Relaxed structures: P63/mmc Hf3Al3C5(0001) on Pm-3m TiRu(111)

7 cells of Hf3Al3C5(0001) on 4 of TiRu(111), with [1-540] along [10-1]; the film is strained by −1.1% and −1.1% in the plane and +0.7% along its normal. The learned potential PET-MAD placed the film on the substrate, for up to three pairs of terminations. DFT then relaxed up to 6 Å on each side of the interface, with the rest of the substrate held and the rest of the film rigid, and the same atoms of each slab alone.

The interface (21 Al, 35 C, 21 Hf, 28 Ru and 28 Ti atoms), relaxed in r2SCAN+rVV10:
133
Lattice="8.6652 0 0 -4.3326 7.5043 0 0 0 38.4" pbc="T T F"
Ti 0 2.5 6.682
Ti 4.333 2.5 6.682
Ti -2.166 6.252 6.682
Ti 2.166 6.252 6.682
Ru 2.166 1.249 7.535
Ru 6.499 1.249 7.535
Ru 0 5.001 7.535
Ru 4.332 5.001 7.535
Ti 0 0.001 8.228
Ti 4.333 0.001 8.228
Ti -2.166 3.753 8.228
Ti 2.167 3.753 8.228
Ru -0.001 2.501 9.183
Ru 4.331 2.501 9.183
Ru -2.167 6.253 9.183
Ru 2.165 6.253 9.183
Ti 2.166 1.251 10.039
Ti 6.499 1.251 10.039
Ti 0 5.003 10.039
Ti 4.332 5.003 10.039
Ru 0 0 10.948
Ru 4.333 0 10.948
Ru -2.166 3.752 10.948
Ru 2.167 3.752 10.948
Ti 0 2.501 11.831
Ti 4.333 2.501 11.831
Ti -2.166 6.254 11.831
Ti 2.166 6.254 11.831
Ru 2.166 1.251 12.716
Ru 6.499 1.251 12.716
Ru 0 5.003 12.716
Ru 4.333 5.003 12.716
Ti 4.33 0.002 13.611
Ti 2.17 3.746 13.606
Ti -2.165 3.762 13.604
Ti 4.322 7.501 13.607
Ru -0.006 2.504 14.482
Ru 4.306 2.504 14.466
Ru -2.16 6.234 14.463
Ru 2.174 6.276 14.466
Ti 2.111 1.214 15.367
Ti 6.484 1.316 15.362
Ti 0.056 4.98 15.362
Ti 4.326 5.001 15.378
Ru 0.008 0.048 16.19
Ru 4.328 0 16.175
Ru -2.133 3.724 16.195
Ru 2.113 3.743 16.193
Ti 4.081 2.473 17.112
Ti -2.02 6.059 17.104
Ti 2.252 6.486 17.112
Ti -0.014 2.504 17.286
Ru 4.33 5.007 17.719
Ru 2.147 0.783 17.994
Ru 6.109 1.494 17.977
Ru 0.385 5.222 17.982
Al 0.006 7.502 19.39
Al 7.648 1.01 19.713
Al 1.793 2.367 19.715
Al 4.967 3.281 19.665
Al -0.78 4.11 19.713
Al 2.53 5.301 19.662
Al -3.161 6.394 19.666
C 2.455 0.426 20.328
C 5.65 1.403 20.335
C 0.565 5.656 20.326
C 0.003 2.494 20.648
C 3.108 3.58 20.602
C -2.493 4.64 20.6
C 3.721 6.764 20.597
Hf 3.715 1.783 21.928
Hf -1.235 6.062 21.927
Hf 1.867 7.14 21.927
Hf 0.628 0.707 21.993
Hf 6.811 2.845 22
Hf 1.238 3.925 22.002
Hf 4.335 4.993 21.999
C 7.424 1.05 23.243
C 1.874 2.141 23.244
C 4.945 3.189 23.245
C -0.626 4.29 23.243
C 2.463 5.37 23.244
C -3.071 6.429 23.244
C -0.002 7.496 23.198
Hf 2.483 0.353 24.595
Hf 5.573 1.421 24.597
Hf 0.002 2.497 24.616
Hf 3.097 3.566 24.616
Hf -2.471 4.642 24.616
Hf 0.618 5.718 24.597
Hf 3.713 6.786 24.614
C 0.621 0.71 25.947
C 3.716 1.782 25.947
C 6.81 2.854 25.947
C 1.24 3.926 25.947
C 4.335 4.998 25.947
C -1.236 6.07 25.947
C 1.859 7.142 25.947
Hf 7.429 1.068 27.252
Hf 1.858 2.14 27.252
Hf 4.953 3.212 27.252
Hf -0.617 4.284 27.252
Hf 2.477 5.356 27.252
Hf -3.093 6.428 27.252
Hf 0.002 7.5 27.252
C 2.478 0.354 28.641
C 5.572 1.426 28.641
C 0.002 2.498 28.641
C 3.097 3.57 28.641
C -2.474 4.643 28.641
C 0.621 5.715 28.641
C 3.716 6.787 28.641
Al 0.621 0.713 29.558
Al 3.716 1.785 29.558
Al 6.811 2.857 29.558
Al 1.24 3.929 29.558
Al 4.335 5.001 29.558
Al -1.235 6.073 29.558
Al 1.859 7.145 29.558
C 0.618 0.709 31.517
C 3.713 1.781 31.517
C 6.808 2.853 31.517
C 1.237 3.925 31.517
C 4.332 4.997 31.517
C -1.238 6.069 31.517
C 1.856 7.141 31.517
Al 2.475 0.352 31.757
Al 5.57 1.424 31.757
Al -0.001 2.496 31.757
Al 3.094 3.568 31.757
Al -2.476 4.64 31.757
Al 0.618 5.712 31.757
Al 3.713 6.785 31.757

The strained slab of P63/mmc Hf3Al3C5(0001) alone (21 Al, 35 C and 21 Hf atoms), relaxed in r2SCAN+rVV10:
77
Lattice="8.6652 0 0 -4.3326 7.5043 0 0 0 25.6" pbc="T T F"
Al 7.428 1.062 6.786
Al 1.856 2.134 6.785
Al 4.952 3.206 6.786
Al -0.619 4.277 6.785
Al 2.476 5.35 6.787
Al -3.094 6.422 6.786
Al 0 7.494 6.786
C 5.572 1.42 7.448
C 3.096 3.564 7.45
C -2.474 4.636 7.45
C 0.62 5.708 7.449
C 3.715 6.78 7.448
C 2.477 0.348 7.45
C 0.002 2.492 7.453
Hf 0.614 0.703 9.04
Hf 3.708 1.775 9.04
Hf 6.804 2.847 9.041
Hf 1.232 3.918 9.04
Hf 4.327 4.991 9.041
Hf -1.243 6.063 9.04
Hf 1.852 7.135 9.041
C 7.426 1.06 10.266
C 1.856 2.132 10.266
C 4.95 3.204 10.266
C -0.62 4.276 10.266
C 2.475 5.349 10.266
C -3.096 6.42 10.266
C -0.001 7.493 10.265
Hf 2.477 0.346 11.644
Hf 5.572 1.418 11.644
Hf 0.001 2.49 11.645
Hf 3.096 3.562 11.644
Hf -2.474 4.634 11.645
Hf 0.62 5.706 11.644
Hf 3.715 6.779 11.644
C 0.615 0.709 12.98
C 3.709 1.781 12.98
C 6.804 2.853 12.98
C 1.234 3.925 12.98
C 4.328 4.997 12.98
C -1.242 6.069 12.98
C 1.853 7.141 12.98
Hf 7.423 1.067 14.284
Hf 1.852 2.139 14.284
Hf 4.947 3.211 14.284
Hf -0.624 4.283 14.284
Hf 2.471 5.355 14.284
Hf -3.099 6.427 14.284
Hf -0.005 7.499 14.284
C 2.471 0.353 15.673
C 5.566 1.425 15.673
C -0.004 2.498 15.673
C 3.09 3.57 15.673
C -2.48 4.642 15.673
C 0.615 5.714 15.673
C 3.709 6.786 15.673
Al 0.615 0.712 16.591
Al 3.71 1.784 16.591
Al 6.805 2.857 16.591
Al 1.234 3.928 16.591
Al 4.329 5 16.591
Al -1.242 6.073 16.591
Al 1.853 7.145 16.591
C 0.612 0.708 18.55
C 3.707 1.78 18.55
C 6.802 2.852 18.55
C 1.231 3.924 18.55
C 4.326 4.996 18.55
C -1.245 6.068 18.55
C 1.85 7.14 18.55
Al 2.469 0.351 18.79
Al 5.564 1.423 18.79
Al -0.007 2.495 18.79
Al 3.088 3.567 18.79
Al -2.482 4.639 18.79
Al 0.612 5.711 18.79
Al 3.707 6.784 18.79

The interface (21 Al, 35 C, 21 Hf, 28 Ru and 28 Ti atoms), relaxed in r2SCAN+rVV10:
133
Lattice="8.6652 0 0 -4.3326 7.5043 0 0 0 38.4" pbc="T T F"
Ru 2.169 1.251 6.716
Ru 6.501 1.251 6.716
Ru 0.002 5.003 6.716
Ru 4.335 5.003 6.716
Ti 2.166 3.748 7.336
Ti 6.498 3.748 7.336
Ti -0.001 7.5 7.336
Ti 4.332 7.5 7.336
Ru -0.001 2.502 8.276
Ru 4.332 2.502 8.276
Ru -2.167 6.254 8.276
Ru 2.165 6.254 8.276
Ti 2.166 1.249 9.052
Ti 6.499 1.249 9.052
Ti 0 5.001 9.052
Ti 4.332 5.001 9.052
Ru -2.166 3.751 9.991
Ru 2.166 3.751 9.991
Ru -4.333 7.503 9.991
Ru 0 7.503 9.991
Ti 0 2.501 10.848
Ti 4.332 2.501 10.848
Ti -2.167 6.253 10.848
Ti 2.166 6.253 10.848
Ru 2.166 1.251 11.755
Ru 6.499 1.251 11.755
Ru 0 5.003 11.755
Ru 4.333 5.003 11.755
Ti 0 0 12.639
Ti 4.333 0 12.639
Ti -2.166 3.752 12.639
Ti 2.166 3.752 12.639
Ru -0.006 2.497 13.505
Ru 4.33 2.512 13.508
Ru -2.158 6.247 13.509
Ru 2.166 6.254 13.539
Ti 2.166 1.245 14.314
Ti 6.476 1.21 14.406
Ti 0.044 5.009 14.409
Ti 4.309 5.039 14.413
Ru 6.498 3.748 15.233
Ru 4.362 0.02 15.283
Ru 2.129 3.774 15.282
Ru 4.334 7.463 15.279
Ti -0.04 2.406 16.136
Ti 4.262 2.589 16.143
Ti -2.063 6.264 16.154
Ti 2.165 6.258 16.382
Ru 2.163 1.252 16.884
Ru 6.55 1.243 17.11
Ru -0.026 5.049 17.119
Ru 4.316 4.963 17.115
Ti 6.503 3.732 17.604
Ti 4.271 0.434 17.864
Ti 1.829 3.492 17.863
Ti -3.943 7.355 17.86
Al 2.16 1.259 19.506
Al 7.307 0.32 19.582
Al 5.279 2.345 19.631
Al -0.326 3.434 19.628
Al 3.104 4.782 19.58
Al -2.802 5.517 19.619
Al 0.406 6.187 19.58
C 4.07 0.751 20.117
C 1.654 3.17 20.12
C -3.577 7.371 20.114
C 7.096 2.037 20.563
C 4.694 4.109 20.572
C -0.976 5.153 20.569
C 2.159 6.265 20.571
Hf 0.27 1.603 21.899
Hf 3.408 2.725 21.903
Hf -1.519 6.95 21.9
Hf 5.871 0.536 21.951
Hf -2.167 3.763 21.962
Hf 0.937 4.834 21.954
Hf 4.016 5.915 21.95
C 2.165 1.259 23.124
C 7.736 0.204 23.18
C 5.224 2.327 23.194
C -0.291 3.375 23.194
C 2.795 4.466 23.178
C -2.776 5.58 23.198
C 0.292 6.611 23.183
Hf 4.015 0.903 24.548
Hf -3.406 7.333 24.547
Hf 7.114 1.971 24.569
Hf 1.546 3.039 24.55
Hf 4.64 4.118 24.568
Hf -0.931 5.189 24.568
Hf 2.163 6.262 24.565
C 5.878 0.54 25.895
C 0.308 1.612 25.895
C 3.403 2.684 25.895
C -2.168 3.756 25.895
C 0.927 4.828 25.895
C 4.022 5.9 25.895
C -1.549 6.972 25.895
Hf 7.735 0.183 27.199
Hf 2.164 1.255 27.199
Hf 5.259 2.327 27.199
Hf -0.312 3.399 27.199
Hf 2.783 4.471 27.199
Hf -2.787 5.543 27.199
Hf 0.307 6.615 27.199
C 4.02 0.898 28.588
C 7.115 1.97 28.588
C 1.544 3.042 28.588
C 4.639 4.114 28.588
C -0.931 5.186 28.588
C 2.163 6.258 28.588
C -3.407 7.33 28.588
Al 5.876 0.542 29.506
Al 0.306 1.614 29.506
Al 3.4 2.686 29.506
Al -2.17 3.758 29.506
Al 0.924 4.83 29.506
Al 4.019 5.902 29.506
Al -1.551 6.974 29.506
C 5.878 0.537 31.465
C 0.308 1.609 31.465
C 3.403 2.681 31.465
C 6.497 3.753 31.465
C 0.927 4.825 31.465
C 4.022 5.897 31.465
C -1.549 6.97 31.465
Al 4.021 0.895 31.705
Al 7.116 1.967 31.705
Al 1.545 3.039 31.705
Al 4.64 4.111 31.705
Al -0.931 5.183 31.705
Al 2.164 6.255 31.705
Al -3.406 7.327 31.705

The interface (21 Al, 35 C, 21 Hf, 28 Ru and 28 Ti atoms), relaxed in r2SCAN+rVV10:
133
Lattice="8.6652 0 0 -4.3326 7.5043 0 0 0 38.4" pbc="T T F"
Ti 0 2.5 6.833
Ti 4.333 2.5 6.833
Ti -2.166 6.252 6.833
Ti 2.166 6.252 6.833
Ru 2.166 1.249 7.686
Ru 6.499 1.249 7.686
Ru 0 5.001 7.686
Ru 4.332 5.001 7.686
Ti 0 0.001 8.379
Ti 4.333 0.001 8.379
Ti -2.166 3.753 8.379
Ti 2.167 3.753 8.379
Ru -0.001 2.501 9.334
Ru 4.331 2.501 9.334
Ru -2.167 6.253 9.334
Ru 2.165 6.253 9.334
Ti 2.166 1.251 10.19
Ti 6.499 1.251 10.19
Ti 0 5.003 10.19
Ti 4.332 5.003 10.19
Ru 0 0 11.099
Ru 4.333 0 11.099
Ru -2.166 3.752 11.099
Ru 2.167 3.752 11.099
Ti 0 2.501 11.982
Ti 4.333 2.501 11.982
Ti -2.166 6.254 11.982
Ti 2.166 6.254 11.982
Ru 2.166 1.251 12.867
Ru 6.499 1.251 12.867
Ru 0 5.003 12.867
Ru 4.333 5.003 12.867
Ti 8.654 0.013 13.763
Ti 2.159 3.741 13.765
Ti -2.154 3.756 13.764
Ti -0.003 7.503 13.76
Ru -0.006 2.504 14.646
Ru 4.325 2.495 14.611
Ru -2.163 6.259 14.608
Ru 2.155 6.263 14.608
Ti 4.328 5.006 15.447
Ti 2.13 1.236 15.535
Ti 6.49 1.288 15.534
Ti 0.027 4.99 15.538
Ru -2.17 3.766 16.319
Ru 2.167 3.75 16.317
Ru 4.317 7.503 16.316
Ru 4.325 0.002 16.363
Ti 4.186 2.492 17.314
Ti -2.09 6.142 17.315
Ti 2.217 6.384 17.309
Ti -0.011 2.51 17.407
Ru 2.047 1.007 18.041
Ru 4.324 5.011 17.965
Ru 6.324 1.47 18.052
Ru 0.265 5.043 18.055
Al 4.324 0.005 19.214
C 3.659 1.789 19.704
C -1.217 6.033 19.701
C 1.873 7.195 19.703
Al 4.981 3.21 19.757
Al 2.444 5.341 19.754
Al -3.106 6.473 19.754
C 0.758 0.779 19.964
C 6.785 2.707 19.962
C 1.108 4.03 19.964
C 4.328 5.008 20.006
Al 7.571 0.988 20.108
Al 1.852 2.321 20.103
Al -0.773 4.205 20.116
Al 3.767 1.735 21.827
Al -1.226 6.158 21.828
Al 1.774 7.126 21.826
Al 0.714 0.699 21.941
Al 6.735 2.785 21.942
Al 1.203 4.03 21.942
Al 4.328 5.007 21.939
C 7.443 1.017 22.602
C 1.89 2.193 22.605
C -0.684 4.299 22.599
C 4.327 0.002 22.687
C 4.923 3.194 22.693
C 2.462 5.394 22.693
C -3.067 6.428 22.694
Hf 2.483 0.361 24.186
Hf 5.552 1.426 24.187
Hf -0.006 2.509 24.17
Hf 3.092 3.575 24.166
Hf -2.479 4.659 24.166
Hf 0.61 5.74 24.186
Hf 3.7 6.796 24.165
C 0.612 0.72 25.414
C 3.707 1.792 25.414
C 6.802 2.864 25.414
C 1.231 3.936 25.414
C 4.326 5.008 25.414
C -1.245 6.08 25.414
C 1.85 7.152 25.414
Hf 4.326 0.005 26.779
Hf 7.421 1.077 26.779
Hf 1.851 2.149 26.779
Hf 4.945 3.221 26.779
Hf -0.625 4.293 26.779
Hf 2.47 5.365 26.779
Hf -3.101 6.437 26.779
C 2.471 0.362 28.146
C 5.565 1.434 28.146
C -0.005 2.506 28.146
C 3.09 3.578 28.146
C -2.481 4.65 28.146
C 0.614 5.722 28.146
C 3.709 6.794 28.146
Hf 0.613 0.719 29.367
Hf 3.708 1.791 29.367
Hf 6.803 2.863 29.367
Hf 1.232 3.935 29.367
Hf 4.327 5.007 29.367
Hf -1.243 6.079 29.367
Hf 1.851 7.151 29.367
C 4.328 0.008 31.001
C 7.423 1.08 31.001
C 1.853 2.152 31.001
C 4.947 3.224 31.001
C -0.623 4.296 31.001
C 2.471 5.368 31.001
C -3.099 6.44 31.001
Al 2.471 0.365 31.598
Al 5.566 1.437 31.598
Al -0.004 2.509 31.598
Al 3.09 3.581 31.598
Al -2.48 4.653 31.598
Al 0.615 5.725 31.598
Al 3.709 6.797 31.598

The strained slab of P63/mmc Hf3Al3C5(0001) alone (21 Al, 35 C and 21 Hf atoms), relaxed in r2SCAN+rVV10:
77
Lattice="8.6652 0 0 -4.3326 7.5043 0 0 0 25.6" pbc="T T F"
Al 4.338 0.007 6.814
Al 7.433 1.079 6.814
Al 1.862 2.151 6.814
Al 4.957 3.223 6.814
Al -0.613 4.295 6.814
Al 2.482 5.367 6.814
Al -3.089 6.439 6.814
C 0.617 0.718 7.045
C 3.712 1.79 7.045
C 6.807 2.862 7.045
C 1.236 3.934 7.045
C 4.331 5.006 7.045
C -1.239 6.078 7.045
C 1.855 7.15 7.045
Al 0.615 0.716 9.008
Al 3.71 1.788 9.008
Al 6.804 2.86 9.008
Al 1.234 3.932 9.008
Al 4.329 5.005 9.008
Al -1.242 6.076 9.008
Al 1.853 7.148 9.008
C 4.33 0 9.913
C 7.425 1.071 9.913
C 1.854 2.144 9.913
C 4.949 3.216 9.913
C -0.621 4.288 9.913
C 2.473 5.36 9.913
C -3.097 6.432 9.913
Hf 2.464 0.364 11.312
Hf 5.559 1.436 11.312
Hf -0.011 2.508 11.312
Hf 3.083 3.58 11.312
Hf -2.487 4.652 11.312
Hf 0.608 5.724 11.312
Hf 3.702 6.796 11.312
C 0.612 0.718 12.612
C 3.706 1.79 12.612
C 6.801 2.862 12.612
C 1.23 3.934 12.612
C 4.325 5.006 12.612
C -1.245 6.078 12.612
C 1.849 7.15 12.612
Hf 4.326 0.003 13.978
Hf 7.42 1.075 13.978
Hf 1.85 2.147 13.978
Hf 4.945 3.219 13.978
Hf -0.626 4.291 13.978
Hf 2.469 5.363 13.978
Hf -3.102 6.435 13.978
C 2.47 0.36 15.345
C 5.565 1.432 15.345
C -0.006 2.504 15.345
C 3.089 3.576 15.345
C -2.481 4.648 15.345
C 0.613 5.72 15.345
C 3.708 6.792 15.345
Hf 0.613 0.717 16.566
Hf 3.708 1.789 16.566
Hf 6.802 2.861 16.566
Hf 1.232 3.933 16.566
Hf 4.326 5.005 16.566
Hf -1.244 6.077 16.566
Hf 1.851 7.149 16.566
C 4.328 0.006 18.2
C 7.422 1.078 18.2
C 1.852 2.15 18.2
C 4.947 3.222 18.2
C -0.624 4.294 18.2
C 2.471 5.366 18.2
C -3.1 6.438 18.2
Al 2.471 0.362 18.797
Al 5.565 1.434 18.797
Al -0.005 2.507 18.797
Al 3.09 3.579 18.797
Al -2.481 4.651 18.797
Al 0.614 5.723 18.797
Al 3.709 6.795 18.797
